Relaxed point defects in Sn3GeO5 (P21)

Each is one defect in a periodic cell, named by the atoms that it adds and removes. Nearby atoms may have rearranged, and its site needn't be the most stable one. Unless it was free, the lattice is the bulk crystal's, which may come from another functional.

Ga in place of one Ge atom (GaGe7O40Sn24, charge -1), relaxed in r2SCAN:
72
Lattice="0.6618 0 -10.975 0.3309 -10.0368 -5.4875 -10.4516 0 -5.4737" pbc="T T T"
Sn -9.391 -10.014 -21.859
O -7.953 -8.975 -20.396
Ga -7.196 -9.776 -18.893
O -5.502 -9.211 -18.386
O -2.774 -9.104 -17.538
O -8.278 -9.025 -17.547
O -8.813 -3.355 -17.227
Sn -4.462 -10.014 -16.572
Sn -9.771 -10.011 -16.455
Sn -7.271 -7.535 -16.213
Sn -1.875 -7.513 -16.109
O -5.403 -8.381 -15.682
O -0.014 -8.373 -15.685
O -5.998 -4.089 -15.352
O -8.164 -9.055 -14.884
O -2.796 -9.036 -14.862
O -8.658 -4.262 -14.478
O -3.247 -4.221 -14.488
O -6.822 -6.535 -14.014
O -1.443 -6.529 -14.014
Ge -7.004 -4.775 -14.03
Ge -1.604 -4.772 -14.032
Sn -4.853 -7.56 -13.796
Sn 0.642 -7.602 -13.778
Sn -9.635 -2.502 -13.672
Sn -4.256 -2.511 -13.655
Ge -7.51 -9.783 -13.397
Ge -2.124 -9.78 -13.396
O -7.732 -1.576 -13.364
O -5.856 -9.273 -12.953
O -0.462 -9.287 -12.969
O -6.376 -4.055 -12.522
O -0.956 -4.027 -12.544
O -8.51 -9.106 -12.07
O -3.12 -9.126 -12.048
O -9.174 -3.354 -11.753
O -3.748 -3.366 -11.76
Sn -7.307 -2.464 -11.317
Sn -1.877 -2.521 -11.246
Sn -4.783 -5.017 -11.003
Sn 0.663 -5.029 -10.98
Sn -7.606 -7.521 -10.68
Sn -2.207 -7.521 -10.677
O -5.752 -8.4 -10.165
O -0.331 -8.354 -10.203
O -6.308 -4.075 -9.855
O -0.95 -4.129 -9.882
O -3.116 -9.059 -9.396
O -8.985 -4.235 -8.985
O -3.598 -4.24 -8.991
O -7.17 -6.517 -8.53
O -1.772 -6.542 -8.537
Ge -7.333 -4.75 -8.548
Ge -1.956 -4.777 -8.545
Sn -5.202 -7.539 -8.272
Sn 0.204 -7.548 -8.293
Sn -10.013 -2.526 -8.163
Sn -4.622 -2.52 -8.192
Ge -2.446 -9.769 -7.901
O -8.029 -1.51 -7.9
O -2.643 -1.51 -7.916
O -0.786 -9.271 -7.494
O -1.342 -4.077 -7.028
O -6.694 -4.029 -7.045
O -4.106 -3.332 -6.268
Sn -7.61 -2.503 -5.769
Sn -2.217 -2.506 -5.79
Sn -5.077 -5.006 -5.496
Sn 0.306 -5.018 -5.505
Sn -5.053 0 -5.454
O -1.248 -4.085 -4.371
O -2.97 -1.501 -2.422

Ga in place of one Ge atom (GaGe7O40Sn24, charge +1), loosely relaxed in r2SCAN:
72
Lattice="0.6618 0 -10.975 0.3309 -10.0368 -5.4875 -10.4516 0 -5.4737" pbc="T T T"
O -7.912 -9.103 -20.366
Sn -9.469 -7.908 -19.214
Ga -6.675 -9.75 -19.079
O -5.64 -8.693 -17.942
O -8.165 -9.333 -17.734
O -3.01 -8.912 -17.727
O -8.909 -3.29 -17.307
Sn -4.458 -4.962 -16.452
Sn -4.329 -9.904 -16.362
Sn -7.118 -7.747 -16.449
Sn -1.727 -7.401 -16.022
O 0.086 -8.385 -15.683
O -5.368 -8.393 -15.392
O -5.814 -3.843 -15.09
O -8.134 -9.16 -14.963
O -2.628 -9.089 -14.997
O -8.637 -4.232 -14.573
O -3.347 -4.09 -14.512
O -1.609 -6.474 -14.054
Ge -1.718 -4.731 -14.068
O -6.855 -6.455 -13.966
Ge -7.037 -4.731 -14.013
Sn -4.98 -7.45 -13.597
Sn -9.911 -2.77 -13.6
Sn -4.681 -2.739 -13.565
Ge -2.078 -9.804 -13.459
O -2.953 -1.452 -13.483
O -6.187 -1.395 -13.492
Ge -7.573 -9.757 -13.397
O -0.408 -9.406 -12.989
O -6.044 -9.14 -12.683
O -1.107 -3.981 -12.57
O -6.305 -3.949 -12.556
O -3.131 -9.158 -12.153
O -8.718 -9.145 -12.148
O -9.066 -3.579 -11.772
O -3.926 -3.343 -11.749
Sn -2.035 -2.447 -11.392
Sn -7.321 -2.53 -11.178
Sn 0.613 -4.984 -11.082
Sn -10.038 -0.088 -11.024
Sn 0.559 -0.054 -10.996
Sn -2.115 -7.544 -10.86
Sn -10.032 -5.13 -10.765
Sn -4.753 -5.05 -10.805
Sn -7.524 -7.708 -10.69
O -0.308 -8.447 -10.277
O -6.373 -4.017 -9.804
O -0.824 -3.911 -9.838
O -5.917 -8.769 -9.697
O -3.148 -9.038 -9.551
O -3.542 -4.139 -9.104
O -9.022 -4.192 -8.967
O -1.769 -6.474 -8.691
Ge -1.916 -4.727 -8.639
O -7.192 -6.466 -8.521
Ge -7.38 -4.724 -8.468
Sn 0.126 -7.689 -8.33
Sn -10.085 -2.453 -8.212
Sn -4.563 -2.444 -8.168
Sn -5.138 -7.388 -8.147
Ge -2.708 -9.767 -7.979
O -2.602 -1.537 -7.992
O -8.057 -1.507 -7.885
O -1.005 -9.446 -7.57
O -1.172 -3.933 -7.197
O -6.804 -4.024 -6.923
O -4.006 -3.453 -6.358
Sn -2.208 -2.526 -5.756
Sn -7.743 -2.376 -5.838
Sn -4.972 -0.055 -5.361
O -1.316 -4.111 -4.425

Ga in place of one Ge atom (GaGe7O40Sn24, atomic moments summing to 0.8 μB), loosely relaxed in r2SCAN:
72
Lattice="0.6618 0 -10.975 0.3309 -10.0368 -5.4875 -10.4516 0 -5.4737" pbc="T T T"
Sn -9.393 -10.02 -21.833
O -7.947 -8.97 -20.382
Ga -7.204 -9.754 -18.873
O -5.501 -9.208 -18.376
O -2.811 -9.197 -17.491
O -8.273 -9.011 -17.515
O -8.802 -3.361 -17.243
Sn -4.543 -10.008 -16.585
Sn -9.739 -10.005 -16.402
Sn -7.266 -7.517 -16.185
Sn -1.897 -7.566 -16.085
O -5.401 -8.385 -15.662
O -0.025 -8.385 -15.659
O -5.974 -4.078 -15.369
O -8.155 -9.049 -14.871
O -2.815 -9.079 -14.835
O -8.636 -4.264 -14.474
O -3.248 -4.235 -14.49
Ge -6.979 -4.774 -14.053
O -6.792 -6.532 -14.019
O -1.44 -6.535 -14.045
Ge -1.6 -4.776 -14.046
Sn -4.836 -7.573 -13.757
Sn 0.63 -7.598 -13.763
Sn -9.621 -2.517 -13.69
Sn -4.243 -2.522 -13.675
Ge -7.509 -9.782 -13.38
Ge -2.111 -9.786 -13.364
O -7.721 -1.561 -13.314
O -5.856 -9.278 -12.933
O -0.455 -9.285 -12.93
O -0.947 -4.047 -12.551
O -6.343 -4.045 -12.547
O -8.519 -9.119 -12.057
O -3.116 -9.151 -12.016
O -3.734 -3.35 -11.76
O -9.136 -3.321 -11.737
Sn -7.254 -2.497 -11.378
Sn -1.855 -2.515 -11.27
Sn -10.118 -5.011 -10.963
Sn -4.741 -5 -10.979
Sn 0.654 -5.034 -11.013
Sn -7.601 -7.515 -10.67
Sn -2.192 -7.538 -10.656
O -5.742 -8.382 -10.154
O -0.327 -8.379 -10.15
O -0.926 -4.112 -9.884
O -6.325 -4.009 -9.898
O -3.128 -9.05 -9.356
O -8.978 -4.214 -8.995
O -3.585 -4.23 -8.989
O -7.134 -6.474 -8.558
Ge -1.936 -4.765 -8.55
Ge -7.32 -4.711 -8.565
O -1.768 -6.529 -8.534
Sn -5.185 -7.525 -8.268
Sn 0.189 -7.547 -8.24
Sn -10.013 -2.513 -8.167
Sn -4.574 -2.493 -8.184
Ge -2.456 -9.794 -7.882
O -8.015 -1.513 -7.915
O -2.598 -1.522 -7.892
O -0.817 -9.261 -7.438
O -6.658 -3.99 -7.073
O -1.3 -4.056 -7.044
O -4.071 -3.294 -6.261
Sn -7.606 -2.493 -5.79
Sn -2.167 -2.493 -5.804
Sn -5.048 -4.986 -5.516
Sn -5.061 -0.001 -5.423
O -1.251 -4.08 -4.387
O -2.944 -1.525 -2.441

Bi in place of one Ge atom (BiGe7O40Sn24, charge -1), loosely relaxed in r2SCAN:
72
Lattice="0.6618 0 -10.975 0.3309 -10.0368 -5.4875 -10.4516 0 -5.4737" pbc="T T T"
Bi -6.751 -10.002 -19.336
O -5.477 -8.707 -17.99
O -8.16 -9.206 -17.802
O -2.733 -9.021 -17.597
O -8.846 -3.304 -17.164
Sn -7.01 -7.722 -16.537
Sn -4.272 -9.95 -16.413
Sn -9.726 -5.055 -16.417
Sn -4.494 -4.955 -16.426
Sn -1.917 -7.416 -16.077
O -0.087 -8.31 -15.758
O -5.302 -8.423 -15.467
O -6.03 -3.991 -15.279
O -8.051 -9.155 -15.041
O -2.706 -9.117 -14.942
O -3.268 -4.144 -14.478
O -8.718 -4.375 -14.43
O -6.807 -6.496 -14.005
O -1.545 -6.521 -13.989
Ge -7.025 -4.751 -13.983
Ge -1.647 -4.768 -14.003
Sn 0.736 -7.684 -13.845
Sn -4.943 -7.451 -13.673
Sn -9.757 -2.665 -13.575
Sn -4.248 -2.482 -13.571
Ge -7.501 -9.763 -13.461
Ge -2.077 -9.834 -13.444
O -7.821 -1.961 -13.333
O -0.407 -9.363 -13.061
O -5.915 -9.197 -12.831
O -0.934 -3.997 -12.562
O -6.37 -4.115 -12.438
O -8.569 -9 -12.228
O -3.064 -9.176 -12.093
O -9.217 -3.486 -11.651
O -3.725 -3.404 -11.735
Sn -7.363 -2.52 -11.267
Sn -1.851 -2.562 -11.199
Sn -9.993 -0.029 -11.083
Sn -4.802 -5.028 -10.963
Sn -4.661 -10.025 -10.929
Sn -2.145 -7.546 -10.774
Sn -7.536 -7.448 -10.827
Sn -10.124 -5.118 -10.823
O -0.264 -8.407 -10.327
O -5.798 -8.473 -10.01
O -0.96 -4.197 -9.899
O -6.312 -4.05 -9.793
O -8.749 -8.769 -9.628
O -3.077 -9.072 -9.466
O -3.591 -4.243 -8.986
O -9.017 -4.243 -8.908
O -1.758 -6.606 -8.6
O -7.155 -6.474 -8.554
Ge -1.965 -4.848 -8.555
Ge -7.348 -4.716 -8.495
Sn 0.278 -7.555 -8.44
Sn -5.127 -7.315 -8.259
Sn -4.59 -2.512 -8.185
Sn -10.062 -2.519 -8.118
O -2.623 -1.561 -7.958
Ge -2.438 -9.744 -7.94
O -8.034 -1.49 -7.833
O -0.757 -9.263 -7.589
O -1.358 -4.192 -7.018
O -6.758 -4.002 -6.97
O -4.117 -3.338 -6.26
Sn -2.187 -2.583 -5.798
Sn -7.657 -2.431 -5.746
Sn 0.305 -9.907 -5.591
O -1.266 -4.131 -4.356
O -2.982 -1.475 -2.408

Li in place of one Sn atom (Ge8LiO40Sn23, charge -1), loosely relaxed in r2SCAN:
72
Lattice="0.6618 0 -10.975 0.3309 -10.0368 -5.4875 -10.4516 0 -5.4737" pbc="T T T"
O -8.045 -9.126 -20.222
Ge -7.245 -9.839 -18.825
O -5.599 -9.247 -18.463
O -2.779 -9.084 -17.566
O -8.182 -9.21 -17.424
O -8.822 -3.334 -17.245
Sn -4.399 -9.989 -16.499
Sn -7.273 -7.543 -16.127
Sn -1.848 -7.507 -16.145
O -5.382 -8.351 -15.673
O 0.013 -8.358 -15.69
O -5.978 -4.122 -15.368
O -2.759 -9.055 -14.898
O -8.222 -8.987 -14.791
O -8.643 -4.251 -14.48
O -3.229 -4.228 -14.496
O -6.827 -6.533 -14.014
O -1.406 -6.54 -14.041
Ge -6.993 -4.767 -14.037
Ge -1.588 -4.783 -14.048
Sn 0.647 -7.617 -13.798
Sn -4.852 -7.548 -13.739
Sn -9.668 -2.546 -13.673
Sn -4.241 -2.502 -13.687
Ge -2.115 -9.778 -13.4
O -7.678 -1.574 -13.372
Ge -7.547 -9.672 -13.283
O -5.836 -9.282 -12.985
O -0.445 -9.312 -12.961
O -6.371 -4.056 -12.528
O -0.971 -4.046 -12.545
O -3.124 -9.085 -12.092
O -8.499 -8.926 -11.971
O -3.751 -3.32 -11.769
O -9.155 -3.314 -11.745
Sn -7.262 -2.496 -11.266
Sn -1.87 -2.488 -11.273
Sn -4.726 -5.009 -11.005
Sn 0.643 -5.019 -11.037
Sn -10 -9.979 -10.904
Sn -4.71 -9.989 -10.934
Sn 0.607 -10.029 -10.906
Sn -10.065 -5 -10.938
Sn -2.196 -7.492 -10.665
Li -7.57 -8.047 -10.42
O -5.694 -8.353 -10.264
O -0.291 -8.291 -10.224
O -6.3 -4.078 -9.884
O -0.91 -4.102 -9.878
O -3.027 -9.086 -9.449
O -8.983 -4.155 -9.022
O -3.57 -4.212 -9.021
O -7.291 -6.529 -8.781
Ge -7.358 -4.779 -8.61
Ge -1.935 -4.763 -8.558
O -1.784 -6.526 -8.54
Sn -5.377 -7.49 -8.434
Sn 0.244 -7.522 -8.277
Sn -10.004 -2.453 -8.152
Sn -4.612 -2.513 -8.19
Ge -2.43 -9.749 -7.914
O -2.649 -1.508 -7.92
O -8.096 -1.409 -7.826
O -0.77 -9.243 -7.508
O -6.728 -4.097 -7.081
O -1.275 -4.049 -7.063
O -4.088 -3.38 -6.299
Sn -7.592 -2.527 -5.792
Sn -2.22 -2.533 -5.793
Sn -5.066 -5.052 -5.52
O -1.246 -4.123 -4.413
O -2.955 -1.485 -2.415

Li in place of one Sn atom (Ge8LiO40Sn23, charge +1), loosely relaxed in r2SCAN:
72
Lattice="0.6618 0 -10.975 0.3309 -10.0368 -5.4875 -10.4516 0 -5.4737" pbc="T T T"
O -7.848 -9.068 -20.352
Ge -7.21 -9.776 -18.842
O -5.559 -9.258 -18.393
O -2.784 -9.196 -17.493
O -8.238 -9.132 -17.52
O -8.866 -3.408 -17.192
Sn -4.416 -10.019 -16.383
Sn -9.752 -5.029 -16.35
Sn -9.782 0 -16.41
Sn -7.249 -7.497 -16.16
Sn -1.859 -7.533 -16.156
O -0.011 -8.424 -15.609
O -5.375 -8.319 -15.648
O -6.079 -3.831 -15.483
O -8.172 -9.003 -14.849
O -2.825 -9.019 -14.831
O -3.276 -4.207 -14.5
O -8.682 -4.23 -14.437
O -1.417 -6.472 -14.1
O -6.72 -6.362 -14.129
Ge -1.605 -4.706 -14.09
Ge -6.973 -4.607 -14.095
Sn -4.83 -7.484 -13.752
Sn 0.489 -7.555 -13.702
Sn -4.216 -2.461 -13.665
Sn -9.694 -2.515 -13.622
Ge -7.564 -9.768 -13.364
Ge -2.184 -9.807 -13.367
O -7.692 -1.508 -13.375
O -5.918 -9.202 -12.908
O -0.567 -9.248 -12.862
O -0.912 -4.022 -12.597
O -6.25 -3.887 -12.629
O -3.247 -9.267 -12.015
O -8.572 -9.107 -12.027
O -9.098 -3.349 -11.748
O -3.669 -3.241 -11.74
Sn -1.74 -2.511 -11.359
Sn -7.271 -2.461 -11.269
Sn -4.687 -4.953 -11.034
Sn 0.646 -10.03 -10.894
Sn -10.068 -4.994 -10.884
Sn -2.245 -7.608 -10.619
Sn -7.591 -7.515 -10.631
O -5.707 -8.369 -10.168
O -0.342 -8.367 -10.136
O -6.332 -4.076 -9.949
O -0.961 -4.055 -9.92
O -3.134 -9.122 -9.345
O -9.011 -4.402 -9.058
O -3.62 -4.255 -9.03
O -7.077 -6.546 -8.561
O -1.762 -6.498 -8.568
Ge -7.353 -4.792 -8.645
Ge -1.96 -4.735 -8.571
Sn 0.214 -7.503 -8.254
Sn -4.603 -2.521 -8.25
Sn -5.152 -7.582 -8.242
Li -10.144 -3.304 -8.026
O -2.629 -1.536 -7.987
Ge -2.424 -9.795 -7.863
O -8.05 -1.489 -7.881
O -0.778 -9.263 -7.408
O -6.723 -4.02 -7.146
O -1.296 -3.976 -7.107
O -4.09 -3.349 -6.329
Sn -7.755 -2.529 -6.069
Sn -2.221 -2.504 -5.834
Sn -5.263 -0.011 -5.558
Sn -5.162 -4.924 -5.536
O -1.225 -3.957 -4.376
O -2.835 -1.539 -2.394

Li in place of one Sn atom (Ge8LiO40Sn23, atomic moments summing to 0.8 μB), loosely relaxed in r2SCAN:
72
Lattice="0.6618 0 -10.975 0.3309 -10.0368 -5.4875 -10.4516 0 -5.4737" pbc="T T T"
Sn -9.431 -10.023 -21.901
O -7.818 -9.046 -20.362
Ge -7.198 -9.765 -18.852
O -5.543 -9.258 -18.409
O -2.778 -9.18 -17.517
O -8.22 -9.101 -17.533
O -8.894 -3.389 -17.18
Sn -9.786 -10.016 -16.387
Sn -4.398 -10.023 -16.404
Sn -9.757 -5.045 -16.363
Sn -7.238 -7.49 -16.164
Sn -1.864 -7.526 -16.171
O -5.368 -8.33 -15.662
O -0.004 -8.381 -15.64
O -6.058 -3.899 -15.445
O -8.167 -8.989 -14.866
O -2.807 -9.023 -14.852
O -3.275 -4.206 -14.507
O -8.675 -4.238 -14.432
O -1.439 -6.482 -14.087
O -6.748 -6.404 -14.097
Ge -1.615 -4.714 -14.071
Ge -6.977 -4.643 -14.073
Sn -4.839 -7.501 -13.763
Sn 0.492 -7.529 -13.734
Sn -4.236 -2.475 -13.651
Sn -9.693 -2.524 -13.619
Ge -7.559 -9.763 -13.38
Ge -2.162 -9.789 -13.379
O -7.71 -1.493 -13.376
O -5.907 -9.206 -12.929
O -0.532 -9.243 -12.896
O -0.937 -4.026 -12.579
O -6.291 -3.926 -12.592
O -3.204 -9.2 -12.036
O -8.548 -9.072 -12.044
O -9.116 -3.347 -11.737
O -3.698 -3.286 -11.75
Sn -1.779 -2.498 -11.318
Sn -7.282 -2.467 -11.236
Sn -4.872 -10.034 -11.036
Sn -4.711 -4.966 -11.028
Sn -10.068 -4.994 -10.88
Sn -7.58 -7.499 -10.653
Sn -2.235 -7.572 -10.63
O -5.7 -8.353 -10.181
O -0.343 -8.364 -10.153
O -6.329 -4.092 -9.923
O -0.947 -4.1 -9.892
O -3.128 -9.095 -9.365
O -9.013 -4.4 -9.04
O -3.612 -4.257 -9.018
O -7.084 -6.554 -8.552
Ge -7.359 -4.798 -8.624
Ge -1.958 -4.753 -8.553
O -1.775 -6.519 -8.538
Sn -5.146 -7.568 -8.256
Sn 0.213 -7.521 -8.261
Sn -4.599 -2.523 -8.233
Li -10.146 -3.301 -8.01
O -2.642 -1.516 -7.967
Ge -2.428 -9.798 -7.889
O -8.082 -1.474 -7.91
O -0.783 -9.267 -7.437
O -6.731 -4.04 -7.124
O -1.313 -3.997 -7.079
O -4.102 -3.335 -6.312
Sn -7.761 -2.517 -6.066
Sn -2.22 -2.502 -5.809
Sn -5.152 -4.938 -5.528
O -1.227 -3.985 -4.36
O -2.873 -1.534 -2.442

Zn in place of one Ge atom (Ge7O40Sn24Zn, charge -2), loosely relaxed in r2SCAN:
72
Lattice="0.6618 0 -10.975 0.3309 -10.0368 -5.4875 -10.4516 0 -5.4737" pbc="T T T"
Sn -9.345 -9.998 -21.831
O -8.01 -8.893 -20.44
Zn -7.121 -9.825 -18.955
O -5.402 -9.166 -18.364
O -8.342 -8.949 -17.587
O -2.706 -9.098 -17.492
O -8.817 -3.355 -17.218
Sn -4.458 -9.997 -16.627
Sn -9.76 -10.001 -16.501
Sn -7.262 -7.559 -16.273
Sn -1.859 -7.487 -16.042
O -5.403 -8.393 -15.681
O -0.036 -8.402 -15.672
O -6.002 -4.083 -15.336
O -8.147 -9.059 -14.904
O -2.804 -9.015 -14.822
O -8.665 -4.307 -14.475
O -3.246 -4.184 -14.491
O -6.816 -6.548 -14.009
O -1.494 -6.522 -13.977
Ge -7.006 -4.793 -14.022
Ge -1.615 -4.774 -14.018
Sn 0.803 -7.697 -13.767
Sn -4.851 -7.564 -13.81
Sn -9.612 -2.513 -13.683
Sn -4.261 -2.496 -13.636
Ge -7.494 -9.779 -13.413
Ge -2.112 -9.781 -13.385
O -7.723 -1.698 -13.377
O -5.834 -9.291 -12.964
O -0.441 -9.325 -12.972
O -6.37 -4.088 -12.506
O -0.956 -4.017 -12.538
O -8.485 -9.085 -12.091
O -3.092 -9.15 -12.011
O -3.743 -3.376 -11.755
O -9.189 -3.386 -11.749
Sn -7.323 -2.446 -11.369
Sn -1.875 -2.521 -11.235
Sn -4.791 -5.027 -10.999
Sn 0.657 -5.041 -10.993
Sn -4.723 -10.031 -10.92
Sn -7.605 -7.495 -10.69
Sn -2.214 -7.52 -10.675
O -5.754 -8.387 -10.17
O -0.342 -8.361 -10.217
O -0.959 -4.156 -9.887
O -6.285 -4.069 -9.831
O -3.129 -9.051 -9.37
O -8.979 -4.227 -8.977
O -3.591 -4.234 -8.986
O -1.767 -6.554 -8.533
O -7.18 -6.512 -8.524
Ge -1.957 -4.79 -8.538
Ge -7.326 -4.744 -8.543
Sn 0.219 -7.562 -8.314
Sn -5.186 -7.52 -8.273
Sn -10.008 -2.516 -8.161
Sn -4.619 -2.512 -8.199
Ge -2.43 -9.76 -7.884
O -8.029 -1.505 -7.892
O -2.645 -1.512 -7.912
O -0.753 -9.287 -7.529
O -1.368 -4.107 -7.006
O -6.709 -4.032 -7.026
O -4.118 -3.326 -6.267
Sn -7.615 -2.5 -5.751
Sn -2.217 -2.519 -5.787
Sn -5.081 -5.001 -5.486
Sn 0.299 -5.037 -5.482
O -1.249 -4.088 -4.355
O -2.971 -1.491 -2.407

Zn in place of one Ge atom (Ge7O40Sn24Zn), loosely relaxed in r2SCAN:
72
Lattice="0.6618 0 -10.975 0.3309 -10.0368 -5.4875 -10.4516 0 -5.4737" pbc="T T T"
O -7.983 -9.098 -20.501
Sn -9.454 -7.894 -19.268
Zn -6.656 -9.762 -19.213
O -5.624 -8.685 -17.921
O -8.273 -9.162 -17.733
O -2.924 -8.977 -17.593
O -8.897 -3.371 -17.38
Sn -7.115 -7.728 -16.534
Sn -4.424 -9.914 -16.409
Sn -1.818 -7.476 -15.989
O -0.004 -8.441 -15.693
O -5.456 -8.459 -15.35
O -5.748 -3.841 -15.168
O -8.218 -9.128 -15.02
O -2.704 -9.147 -14.939
O -8.565 -4.139 -14.68
O -3.283 -4.116 -14.501
Ge -6.983 -4.628 -14.059
O -1.624 -6.537 -13.962
Ge -1.682 -4.796 -13.991
O -5.444 -1.054 -14.031
O -6.821 -6.337 -13.852
Sn -5.017 -7.486 -13.582
Sn -9.927 -2.801 -13.618
Sn -4.535 -2.745 -13.575
Ge -7.658 -9.725 -13.46
Ge -2.069 -9.806 -13.413
O -2.691 -1.533 -13.334
O -0.374 -9.412 -13.033
O -6.222 -9.021 -12.669
O -6.332 -3.63 -12.693
O -1.108 -4.046 -12.472
O -8.818 -9.114 -12.221
O -3.06 -9.199 -12.07
O -9.064 -3.726 -11.847
O -3.888 -3.385 -11.741
Sn -2.007 -2.455 -11.343
Sn 0.646 -5.049 -11.06
Sn -7.441 -2.586 -11.127
Sn -10.07 -0.046 -11.071
Sn 0.623 -0.061 -10.932
Sn -7.586 -7.706 -10.839
Sn -2.267 -7.644 -10.829
Sn -10.103 -5.212 -10.788
Sn -4.678 -5.07 -10.74
O -0.415 -8.462 -10.295
O -6.378 -4.004 -9.865
O -5.918 -8.595 -9.824
O -0.739 -4.019 -9.691
O -3.227 -9.145 -9.442
O -3.514 -4.152 -9.08
O -8.98 -4.11 -9.082
O -1.844 -6.529 -8.529
O -7.203 -6.425 -8.498
Ge -1.918 -4.784 -8.542
Ge -7.385 -4.686 -8.504
Sn 0.097 -7.669 -8.369
Sn -5.223 -7.356 -8.179
Sn -10.128 -2.461 -8.232
Sn -4.533 -2.42 -8.143
Ge -2.65 -9.796 -7.887
O -2.58 -1.554 -7.91
O -8.095 -1.478 -7.92
O -0.955 -9.397 -7.567
O -1.216 -3.963 -7.096
O -6.785 -3.978 -6.975
O -4.023 -3.446 -6.343
Sn -7.779 -2.388 -5.868
Sn -2.223 -2.53 -5.697
Sn -5.137 -4.987 -5.517
Sn -5.13 -0.17 -5.068
O -1.274 -4.145 -4.324

Zn in place of one Ge atom (Ge7O40Sn24Zn, charge -1, atomic moments summing to 0.8 μB), loosely relaxed in r2SCAN:
72
Lattice="0.6618 0 -10.975 0.3309 -10.0368 -5.4875 -10.4516 0 -5.4737" pbc="T T T"
O -8.092 -8.81 -20.526
Zn -7.176 -9.849 -19.06
O -5.48 -9.206 -18.362
O -8.453 -8.898 -17.765
O -2.727 -9.062 -17.473
O -8.732 -3.235 -16.968
Sn -4.479 -10.017 -16.629
Sn -9.737 -9.979 -16.49
Sn -9.773 -4.973 -16.417
Sn -7.178 -7.511 -16.345
Sn -1.942 -7.49 -16.025
Sn -7.131 -2.167 -16.027
O -5.348 -8.362 -15.71
O -0.09 -8.391 -15.707
O -6.167 -3.987 -15.396
O -8.072 -9.034 -15.054
O -2.834 -9.01 -14.79
O -8.766 -4.38 -14.362
O -3.131 -4.282 -14.316
O -6.799 -6.547 -14.168
Ge -7.062 -4.807 -14.046
O -1.147 -6.516 -13.929
Ge -1.464 -4.76 -13.926
O -7.761 -1.746 -13.942
Sn 0.753 -7.855 -13.848
Sn -4.817 -7.524 -13.846
Sn -9.728 -2.576 -13.59
Sn -4.13 -2.568 -13.615
Ge -7.46 -9.762 -13.532
Ge -2.163 -9.808 -13.36
O -2.266 -1.474 -13.301
O -0.488 -9.314 -12.976
O -5.829 -9.231 -13.001
O -6.33 -4.134 -12.576
O -0.887 -4.015 -12.405
O -8.501 -9.104 -12.22
O -3.117 -9.118 -11.999
O -9.111 -3.375 -11.674
O -3.719 -3.334 -11.662
Sn -7.2 -2.564 -11.379
Sn -1.841 -2.49 -11.14
Sn -10.076 -9.967 -11.025
Sn -4.694 -5.027 -10.941
Sn -7.59 -7.467 -10.803
Sn -10.105 -4.997 -10.829
Sn -2.235 -7.547 -10.635
O -5.806 -8.453 -10.193
O -0.351 -8.375 -10.192
O -6.378 -4.042 -9.966
O -0.957 -4.141 -9.789
O -3.142 -9.055 -9.338
O -3.635 -4.28 -8.916
O -8.968 -4.233 -8.83
O -7.203 -6.54 -8.667
Ge -7.289 -4.772 -8.582
O -1.776 -6.559 -8.462
Ge -1.984 -4.796 -8.463
Sn -5.224 -7.585 -8.315
Sn 0.215 -7.513 -8.315
Sn -4.741 -2.566 -8.088
O -7.906 -1.477 -8.111
Sn -9.819 -2.433 -7.98
Ge -2.436 -9.739 -7.854
O -2.669 -1.528 -7.847
O -0.764 -9.236 -7.483
O -6.424 -4.105 -7.202
O -1.359 -4.101 -6.947
O -4.116 -3.344 -6.181
Sn -2.236 -2.509 -5.738
Sn -5.262 -4.988 -5.617
Sn -5.123 -0.022 -5.551
O -1.181 -4.022 -4.286

Pd in place of one Ge atom (Ge7O40PdSn24, charge -2), loosely relaxed in r2SCAN:
72
Lattice="0.6618 0 -10.975 0.3309 -10.0368 -5.4875 -10.4516 0 -5.4737" pbc="T T T"
Sn -9.344 -8.029 -19.271
O -5.484 -8.985 -18.043
O -8.179 -9.449 -17.915
O -2.779 -8.94 -17.48
O -8.816 -3.34 -17.162
Sn -7.026 -7.862 -16.729
Sn -9.776 -5.051 -16.397
Sn -4.496 -4.894 -16.355
Sn -4.247 -9.873 -16.268
Sn -1.746 -7.389 -15.938
O -0.029 -8.499 -15.621
O -5.256 -8.218 -15.55
O -5.961 -3.766 -15.298
O -7.937 -9.233 -15.184
O -2.692 -9.017 -14.826
O -8.839 -4.415 -14.464
O -3.401 -3.979 -14.351
O -6.782 -6.182 -14.117
Ge -1.755 -4.648 -13.961
Ge -7.071 -4.416 -13.998
O -1.678 -6.387 -13.931
O -7.62 -2.369 -13.784
Sn -5.061 -7.298 -13.694
Ge -7.496 -9.808 -13.561
Sn -9.702 -2.628 -13.606
Ge -2.067 -9.816 -13.375
Sn -4.479 -2.408 -13.397
O -2.567 -1.391 -13.308
Pd -6.666 -0.681 -13.206
O -0.386 -9.459 -12.95
O -5.926 -9.214 -12.929
O -6.166 -4.003 -12.452
O -1.013 -3.886 -12.527
O -8.637 -9.049 -12.408
O -3.038 -9.199 -11.995
O -9.127 -3.552 -11.708
O -3.791 -3.234 -11.6
Sn -7.325 -2.583 -11.151
Sn -1.86 -2.432 -11.192
Sn -9.982 -9.993 -11.009
Sn -4.757 -10.01 -10.96
Sn -9.995 -0.11 -11.042
Sn -4.741 -5.001 -10.913
Sn -7.559 -7.487 -10.768
Sn -2.131 -7.574 -10.747
O -0.28 -8.482 -10.243
O -5.746 -8.395 -10.118
O -1.006 -4.103 -9.877
O -6.388 -4.087 -9.813
O -8.645 -8.89 -9.707
O -3.184 -8.981 -9.361
O -9.056 -4.237 -8.912
O -3.632 -4.233 -8.91
O -7.217 -6.518 -8.603
O -1.773 -6.545 -8.548
Ge -7.4 -4.764 -8.478
Ge -1.976 -4.791 -8.523
Sn 0.229 -7.593 -8.354
Sn -5.171 -7.503 -8.26
Sn -10.073 -2.502 -8.08
Sn -4.627 -2.494 -8.129
O -8.036 -1.542 -7.997
O -2.674 -1.54 -7.963
Ge -2.534 -9.673 -7.851
O -0.837 -9.275 -7.531
O -6.764 -4.061 -6.97
O -1.338 -4.087 -7.013
O -4.109 -3.294 -6.213
Sn -2.201 -2.501 -5.772
Sn -7.651 -2.361 -5.768
Sn 0.243 -5.094 -5.351
O -1.371 -4.047 -4.341
